Relaxed structures: Pnma SrZnO2(001) on P63mc ZnO(11-20)

3 cells of SrZnO2(001) on 2 of ZnO(11-20), with [100] along [1-100]; the film is strained by +4.0% and −3.3% in the plane and −0.4% along its normal. The learned potential PET-MAD placed the film on the substrate, for up to three pairs of terminations. DFT then relaxed up to 6 Å on each side of the interface, with the rest of the substrate held and the rest of the film rigid, and the same atoms of each slab alone.

The interface (104 O, 24 Sr and 80 Zn atoms), relaxed in r2SCAN+rVV10:
208
Lattice="0 5.5981 0 -10.4037 0 0 0 0 57.6" pbc="T T F"
O -7.161 0.98 7.057
O -1.96 0.98 7.057
O -9.762 4.628 7.06
O -4.56 4.628 7.06
Zn -5.339 0.711 7.303
Zn -0.137 0.711 7.303
Zn -7.939 4.895 7.305
Zn -2.737 4.895 7.305
Zn -7.803 1.911 8.628
Zn -2.601 1.911 8.628
Zn -5.202 3.692 8.626
Zn 0 3.692 8.626
O -9.773 1.843 8.679
O -4.571 1.843 8.679
O -7.171 3.761 8.678
O -1.97 3.761 8.678
O -7.186 0.95 10.275
Zn -5.211 0.916 10.309
O -1.984 0.95 10.275
Zn -0.009 0.916 10.309
O -9.786 4.651 10.276
Zn -7.811 4.683 10.31
O -4.584 4.651 10.276
Zn -2.61 4.683 10.31
O -9.776 1.866 11.898
Zn -7.801 1.866 11.898
O -4.574 1.866 11.898
Zn -2.599 1.866 11.898
Zn -10.402 3.732 11.898
O -7.175 3.732 11.898
Zn -5.2 3.732 11.898
O -1.974 3.732 11.898
Zn -10.402 0.933 13.514
O -7.175 0.933 13.514
Zn -5.2 0.933 13.514
O -1.974 0.933 13.514
O -9.776 4.665 13.514
Zn -7.801 4.665 13.514
O -4.574 4.665 13.514
Zn -2.599 4.665 13.514
O -9.776 1.866 15.13
Zn -7.801 1.866 15.13
O -4.574 1.866 15.13
Zn -2.599 1.866 15.13
Zn -10.402 3.732 15.13
O -7.175 3.732 15.13
Zn -5.2 3.732 15.13
O -1.974 3.732 15.13
Zn -10.402 0.933 16.746
O -7.175 0.933 16.746
Zn -5.2 0.933 16.746
O -1.974 0.933 16.746
O -9.776 4.665 16.746
Zn -7.801 4.665 16.746
O -4.574 4.665 16.746
Zn -2.599 4.665 16.746
O -9.776 1.866 18.362
Zn -7.801 1.866 18.362
O -4.574 1.866 18.362
Zn -2.599 1.866 18.362
Zn -10.402 3.732 18.362
O -7.175 3.732 18.362
Zn -5.2 3.732 18.362
O -1.974 3.732 18.362
Zn -10.402 0.933 19.978
O -7.175 0.933 19.978
Zn -5.2 0.933 19.978
O -1.974 0.933 19.978
O -9.776 4.665 19.978
Zn -7.801 4.665 19.978
O -4.574 4.665 19.978
Zn -2.599 4.665 19.978
O -9.776 1.866 21.594
Zn -7.801 1.866 21.594
O -4.574 1.866 21.594
Zn -2.599 1.866 21.594
Zn -10.402 3.732 21.594
O -7.175 3.732 21.594
Zn -5.2 3.732 21.594
O -1.974 3.732 21.594
O -7.17 0.929 23.191
O -1.976 0.906 23.195
Zn -5.199 0.957 23.223
Zn -0.003 0.956 23.231
Zn -2.586 4.637 23.236
O -9.773 4.694 23.175
Zn -7.803 4.668 23.21
O -4.56 4.698 23.171
Zn -5.2 3.752 24.728
Zn -2.59 1.778 24.839
O -9.818 1.918 24.839
Zn -7.854 1.872 24.773
O -4.571 1.897 24.842
O -7.169 3.718 24.817
O -2.014 3.659 24.846
Zn -0.048 3.772 24.761
O -7.182 0.865 26.309
O -9.812 4.825 26.285
O -4.543 4.769 26.334
O -1.973 0.735 26.399
Zn -7.888 4.631 26.442
Zn -5.245 1.004 26.476
Zn -0.027 1.089 26.577
Zn -2.599 4.451 26.585
Zn -5.47 3.701 27.544
Zn -0.15 3.917 27.791
Zn -2.826 1.506 27.934
Zn -7.851 1.732 27.903
O -7.274 3.644 28.017
O -9.742 2.141 28.065
O -4.724 2.064 28.098
O -2.018 3.319 28.099
O -3.313 0.165 29.344
O -10.35 5.17 29.347
O -7.022 0.726 29.408
Zn -5.152 0.494 29.966
Zn -8.703 0.176 30.17
Zn -1.578 0.154 30.196
Sr -3.407 3.25 30.257
Sr -10.368 2.95 30.433
Sr -6.915 3.092 30.418
O -1.69 1.639 31.49
O -5.099 1.755 31.498
O -5.184 4.555 31.5
O -8.71 1.614 31.585
O -8.602 4.434 31.652
O -1.717 4.442 31.688
Sr -6.878 0.331 32.838
Sr -3.45 0.345 32.825
Sr -10.369 0.241 32.932
Zn -5.132 3.14 32.907
Zn -8.639 3.035 32.988
Zn -1.719 3.019 32.969
O -10.38 2.804 33.92
O -6.873 2.82 33.868
O -3.443 2.808 33.908
O -8.634 0.037 34.843
O -5.166 0.037 34.843
O -1.698 0.037 34.843
Zn -10.368 5.37 35.813
Zn -6.9 5.37 35.813
Zn -3.433 5.37 35.813
Sr -8.634 2.522 35.866
Sr -5.166 2.522 35.866
Sr -1.698 2.522 35.866
O -10.369 3.943 37.12
O -6.901 3.943 37.12
O -3.433 3.943 37.12
O -10.368 1.144 37.258
O -6.9 1.144 37.258
O -3.433 1.144 37.258
Sr -8.634 5.321 38.511
Sr -5.167 5.321 38.511
Sr -1.699 5.321 38.511
Zn -10.368 2.571 38.564
Zn -6.9 2.571 38.564
Zn -3.432 2.571 38.564
O -8.634 2.835 39.534
O -5.166 2.835 39.534
O -1.698 2.835 39.534
O -10.368 5.591 40.481
O -6.901 5.591 40.481
O -3.433 5.591 40.481
Zn -8.634 0.258 41.451
Zn -5.167 0.258 41.451
Zn -1.699 0.258 41.451
Sr -10.368 3.106 41.504
Sr -6.901 3.106 41.504
Sr -3.433 3.106 41.504
O -8.634 1.685 42.758
O -5.166 1.685 42.758
O -1.698 1.685 42.758
O -8.635 4.484 42.896
O -5.167 4.484 42.896
O -1.699 4.484 42.896
Sr -10.368 0.307 44.149
Sr -6.901 0.307 44.149
Sr -3.433 0.307 44.149
Zn -8.634 3.057 44.203
Zn -5.166 3.057 44.203
Zn -1.698 3.057 44.203
O -10.368 2.792 45.173
O -6.901 2.792 45.173
O -3.433 2.792 45.173
O -8.633 0.016 46.094
O -5.165 0.016 46.094
O -1.697 0.016 46.094
Zn -10.367 5.293 47.026
Zn -6.899 5.293 47.026
Zn -3.431 5.293 47.026
Sr -8.634 2.426 47.183
Sr -5.166 2.426 47.183
Sr -1.698 2.426 47.183
O -10.369 3.87 48.319
O -6.902 3.87 48.319
O -3.434 3.87 48.319
O -10.369 1.003 48.564
O -6.901 1.003 48.564
O -3.433 1.003 48.564
Sr -8.633 5.143 49.636
Sr -5.166 5.143 49.636
Sr -1.698 5.143 49.636
Zn -10.367 2.476 49.888
Zn -6.899 2.476 49.888
Zn -3.431 2.476 49.888
O -8.633 2.809 50.549
O -5.165 2.809 50.549
O -1.697 2.809 50.549

The strained slab of Pnma SrZnO2(001) alone (48 O, 24 Sr and 24 Zn atoms), relaxed in r2SCAN+rVV10:
96
Lattice="0 5.5981 0 -10.4037 0 0 0 0 34.56" pbc="T T F"
O -10.367 5.581 6.744
O -6.899 5.581 6.744
O -3.431 5.581 6.744
Zn -8.633 0.342 7.392
Zn -5.165 0.342 7.392
Zn -1.697 0.342 7.392
Sr -10.367 3.273 7.66
Sr -6.899 3.272 7.659
Sr -3.431 3.272 7.659
O -8.633 1.822 8.717
O -5.165 1.822 8.716
O -1.697 1.822 8.716
O -8.633 4.553 8.979
O -5.165 4.553 8.979
O -1.697 4.553 8.979
Sr -10.367 0.397 10.116
Sr -6.899 0.397 10.116
Sr -3.431 0.397 10.116
Zn -8.632 3.131 10.267
Zn -5.164 3.13 10.267
Zn -1.697 3.131 10.267
O -10.366 2.783 11.192
O -6.898 2.783 11.192
O -3.43 2.783 11.192
O -8.631 0.008 12.114
O -5.163 0.008 12.114
O -1.695 0.008 12.114
Sr -8.631 2.493 13.136
Sr -5.163 2.493 13.136
Sr -1.695 2.493 13.136
Zn -10.365 5.342 13.083
Zn -6.897 5.342 13.083
Zn -3.429 5.342 13.083
O -10.365 3.915 14.39
O -6.897 3.915 14.39
O -3.43 3.915 14.39
O -10.365 1.116 14.528
O -6.897 1.116 14.528
O -3.429 1.116 14.528
Zn -10.365 2.543 15.835
Zn -6.897 2.543 15.835
Zn -3.429 2.543 15.835
Sr -8.631 5.292 15.781
Sr -5.163 5.292 15.781
Sr -1.695 5.292 15.781
O -8.631 2.807 16.805
O -5.163 2.807 16.805
O -1.695 2.807 16.805
O -10.365 5.562 17.752
O -6.897 5.562 17.752
O -3.429 5.562 17.752
Zn -8.631 0.23 18.722
Zn -5.163 0.23 18.722
Zn -1.695 0.23 18.722
Sr -10.365 3.078 18.775
Sr -6.897 3.078 18.775
Sr -3.429 3.078 18.775
O -8.631 1.656 20.029
O -5.163 1.656 20.029
O -1.695 1.656 20.029
O -8.632 4.455 20.166
O -5.164 4.455 20.166
O -1.696 4.455 20.166
Sr -10.365 0.279 21.42
Sr -6.897 0.279 21.42
Sr -3.429 0.279 21.42
Zn -8.631 3.029 21.473
Zn -5.163 3.029 21.473
Zn -1.695 3.029 21.473
O -10.365 2.763 22.443
O -6.897 2.763 22.443
O -3.429 2.763 22.443
O -8.629 5.585 23.364
O -5.161 5.585 23.364
O -1.693 5.585 23.364
Zn -10.363 5.264 24.297
Zn -6.895 5.264 24.297
Zn -3.427 5.264 24.297
Sr -8.63 2.398 24.453
Sr -5.162 2.398 24.453
Sr -1.694 2.398 24.453
O -10.366 3.842 25.589
O -6.898 3.842 25.589
O -3.43 3.842 25.589
O -10.366 0.974 25.834
O -6.898 0.974 25.834
O -3.43 0.974 25.834
Sr -8.63 5.114 26.907
Sr -5.162 5.114 26.907
Sr -1.694 5.114 26.907
Zn -10.363 2.447 27.158
Zn -6.895 2.447 27.158
Zn -3.427 2.447 27.158
O -8.629 2.781 27.819
O -5.161 2.781 27.819
O -1.693 2.781 27.819
